Relaxed structures from a DFT study of ZrO2 (P42/nmc); tetragonal structure, in shear on (010) along [001]

They can include metastable forms, forms that only their symmetry keeps from distorting, and reference structures, such as a clean host or a free molecule. Many lattices were held, and may come from another functional.

The crystal (ZrO2), relaxed in r2SCAN with the lattice free:
{"group": "P4_2/nmc", "origin": 2, "cell": {"a": 3.601, "c": 5.228}, "sites": [["O", "4d", 0.25, 0.25, 0.4469], ["Zr", "2b", 0.25, 0.75, 0.75]]}

The crystal (ZrO2), relaxed in r2SCAN with its shear strain held at 1.4% and its other strains free:
{"group": "P2_1/m", "cell": {"a": 3.603, "b": 3.601, "c": 5.228, "beta": 90.8}, "sites": [["O", "2e", 0.2496, 0.75, 0.0532], ["O", "2e", 0.2501, 0.75, 0.5532], ["Zr", "2e", 0.2454, 0.25, 0.2501]]}

The crystal (ZrO2), relaxed in r2SCAN with its shear strain held at 3.5% and its other strains free:
{"group": "P2_1/m", "cell": {"a": 3.612, "b": 3.595, "c": 5.236, "beta": 92.0}, "sites": [["O", "2e", 0.2483, 0.75, 0.0544], ["O", "2e", 0.2507, 0.75, 0.5539], ["Zr", "2e", 0.2371, 0.25, 0.2509]]}

The crystal (ZrO2), relaxed in r2SCAN with its shear strain held at 7% and its other strains free:
{"group": "P2_1/m", "cell": {"a": 3.645, "b": 3.577, "c": 5.264, "beta": 93.97}, "sites": [["O", "2e", 0.2448, 0.75, 0.0585], ["O", "2e", 0.2527, 0.75, 0.5565], ["Zr", "2e", 0.2228, 0.25, 0.2534]]}

The crystal (ZrO2), relaxed in r2SCAN with its shear strain held at 2.45% and its other strains free:
{"group": "P2_1/m", "cell": {"a": 3.607, "b": 3.599, "c": 5.231, "beta": 91.4}, "sites": [["O", "2e", 0.2491, 0.75, 0.0537], ["O", "2e", 0.2503, 0.75, 0.5535], ["Zr", "2e", 0.2415, 0.25, 0.2504]]}

The crystal (ZrO2), relaxed in r2SCAN with its shear strain held at 2.98% and its other strains free:
{"group": "P2_1/m", "cell": {"a": 3.609, "b": 3.597, "c": 5.234, "beta": 91.7}, "sites": [["O", "2e", 0.2487, 0.75, 0.0541], ["O", "2e", 0.2505, 0.75, 0.5537], ["Zr", "2e", 0.2392, 0.25, 0.2506]]}

The crystal (ZrO2), relaxed in r2SCAN with its shear strain held at 4.37% and its other strains free:
{"group": "P2_1/m", "cell": {"a": 3.618, "b": 3.592, "c": 5.241, "beta": 92.49}, "sites": [["O", "2e", 0.2477, 0.75, 0.0552], ["O", "2e", 0.2511, 0.75, 0.5544], ["Zr", "2e", 0.2337, 0.25, 0.2513]]}

The crystal (ZrO2), relaxed in r2SCAN with its shear strain held at 6.12% and its other strains free:
{"group": "P2_1/m", "cell": {"a": 3.634, "b": 3.583, "c": 5.255, "beta": 93.48}, "sites": [["O", "2e", 0.2461, 0.75, 0.0572], ["O", "2e", 0.2519, 0.75, 0.5557], ["Zr", "2e", 0.227, 0.25, 0.2526]]}

The crystal (ZrO2), relaxed in r2SCAN with its shear strain held at 5.68% and its other strains free:
{"group": "P2_1/m", "cell": {"a": 3.63, "b": 3.585, "c": 5.251, "beta": 93.23}, "sites": [["O", "2e", 0.2465, 0.75, 0.0567], ["O", "2e", 0.2516, 0.75, 0.5553], ["Zr", "2e", 0.2287, 0.25, 0.2522]]}

The crystal (ZrO2), relaxed in r2SCAN with its shear strain held at 5.25% and its other strains free:
{"group": "P2_1/m", "cell": {"a": 3.625, "b": 3.588, "c": 5.248, "beta": 92.99}, "sites": [["O", "2e", 0.247, 0.75, 0.0561], ["O", "2e", 0.2514, 0.75, 0.555], ["Zr", "2e", 0.2304, 0.25, 0.2519]]}

The crystal (ZrO2), relaxed in PBEsol with the lattice free:
{"group": "P4_2/nmc", "origin": 2, "cell": {"a": 3.585, "c": 5.179}, "sites": [["O", "4d", 0.25, 0.25, 0.4515], ["Zr", "2b", 0.25, 0.75, 0.75]]}

The crystal (ZrO2), relaxed in PBEsol with its shear strain held at 1.4% and its other strains free:
{"group": "P2_1/m", "cell": {"a": 3.587, "b": 3.585, "c": 5.18, "beta": 90.8}, "sites": [["O", "2e", 0.2499, 0.75, 0.5486], ["O", "2e", 0.25, 0.75, 0.0487], ["Zr", "2e", 0.2454, 0.25, 0.2501]]}

The crystal (ZrO2), relaxed in PBEsol with its shear strain held at 3.5% and its other strains free:
{"group": "P2_1/m", "cell": {"a": 3.596, "b": 3.579, "c": 5.187, "beta": 92.0}, "sites": [["O", "2e", 0.2495, 0.75, 0.0499], ["O", "2e", 0.2501, 0.75, 0.5494], ["Zr", "2e", 0.238, 0.25, 0.2508]]}

The crystal (ZrO2), relaxed in PBEsol with its shear strain held at 7% and its other strains free:
{"group": "P2_1/m", "cell": {"a": 3.627, "b": 3.562, "c": 5.215, "beta": 93.97}, "sites": [["O", "2e", 0.2468, 0.75, 0.0543], ["O", "2e", 0.2518, 0.75, 0.5525], ["Zr", "2e", 0.2238, 0.25, 0.2532]]}

The crystal (ZrO2), relaxed in PBEsol with its shear strain held at 2.45% and its other strains free:
{"group": "P2_1/m", "cell": {"a": 3.59, "b": 3.583, "c": 5.183, "beta": 91.4}, "sites": [["O", "2e", 0.2498, 0.75, 0.0492], ["O", "2e", 0.25, 0.75, 0.549], ["Zr", "2e", 0.2418, 0.25, 0.2504]]}

The crystal (ZrO2), relaxed in PBEsol with its shear strain held at 2.98% and its other strains free:
{"group": "P2_1/m", "cell": {"a": 3.592, "b": 3.582, "c": 5.185, "beta": 91.7}, "sites": [["O", "2e", 0.2497, 0.75, 0.0496], ["O", "2e", 0.25, 0.75, 0.5492], ["Zr", "2e", 0.2401, 0.25, 0.2505]]}

The crystal (ZrO2), relaxed in PBEsol with its shear strain held at 4.37% and its other strains free:
{"group": "P2_1/m", "cell": {"a": 3.601, "b": 3.576, "c": 5.192, "beta": 92.49}, "sites": [["O", "2e", 0.2491, 0.75, 0.0508], ["O", "2e", 0.2503, 0.75, 0.5501], ["Zr", "2e", 0.2347, 0.25, 0.2512]]}

The crystal (ZrO2), relaxed in PBEsol with its shear strain held at 6.12% and its other strains free:
{"group": "P2_1/m", "cell": {"a": 3.618, "b": 3.567, "c": 5.206, "beta": 93.48}, "sites": [["O", "2e", 0.2477, 0.75, 0.053], ["O", "2e", 0.2512, 0.75, 0.5516], ["Zr", "2e", 0.2274, 0.25, 0.2525]]}

The crystal (ZrO2), relaxed in PBEsol with its shear strain held at 5.68% and its other strains free:
{"group": "P2_1/m", "cell": {"a": 3.613, "b": 3.57, "c": 5.202, "beta": 93.23}, "sites": [["O", "2e", 0.2481, 0.75, 0.0524], ["O", "2e", 0.2509, 0.75, 0.5512], ["Zr", "2e", 0.2293, 0.25, 0.2521]]}

The crystal (ZrO2), relaxed in PBEsol with its shear strain held at 5.25% and its other strains free:
{"group": "P2_1/m", "cell": {"a": 3.608, "b": 3.573, "c": 5.199, "beta": 92.99}, "sites": [["O", "2e", 0.2485, 0.75, 0.0518], ["O", "2e", 0.2507, 0.75, 0.5508], ["Zr", "2e", 0.2311, 0.25, 0.2518]]}

The crystal (ZrO2), relaxed in RPBE with the lattice free:
{"group": "P4_2/nmc", "origin": 2, "cell": {"a": 3.646, "c": 5.373}, "sites": [["O", "4d", 0.25, 0.25, 0.4356], ["Zr", "2b", 0.25, 0.75, 0.75]]}

The crystal (ZrO2), relaxed in RPBE with its shear strain held at 1.4% and its other strains free:
{"group": "P2_1/m", "cell": {"a": 3.648, "b": 3.644, "c": 5.375, "beta": 90.8}, "sites": [["O", "2e", 0.2473, 0.75, 0.0645], ["O", "2e", 0.2512, 0.75, 0.5644], ["Zr", "2e", 0.2425, 0.25, 0.2502]]}

The crystal (ZrO2), relaxed in RPBE with its shear strain held at 0.7% and its other strains free:
{"group": "P2_1/m", "cell": {"a": 3.647, "b": 3.645, "c": 5.374, "beta": 90.4}, "sites": [["O", "2e", 0.2487, 0.75, 0.0645], ["O", "2e", 0.2506, 0.75, 0.5644], ["Zr", "2e", 0.2462, 0.25, 0.2501]]}

The crystal (ZrO2), relaxed in RPBE with its shear strain held at 0.35% and its other strains free:
{"group": "P2_1/m", "cell": {"a": 3.646, "b": 3.645, "c": 5.374, "beta": 90.2}, "sites": [["O", "2e", 0.2494, 0.75, 0.0644], ["O", "2e", 0.2504, 0.75, 0.5644], ["Zr", "2e", 0.248, 0.25, 0.25]]}
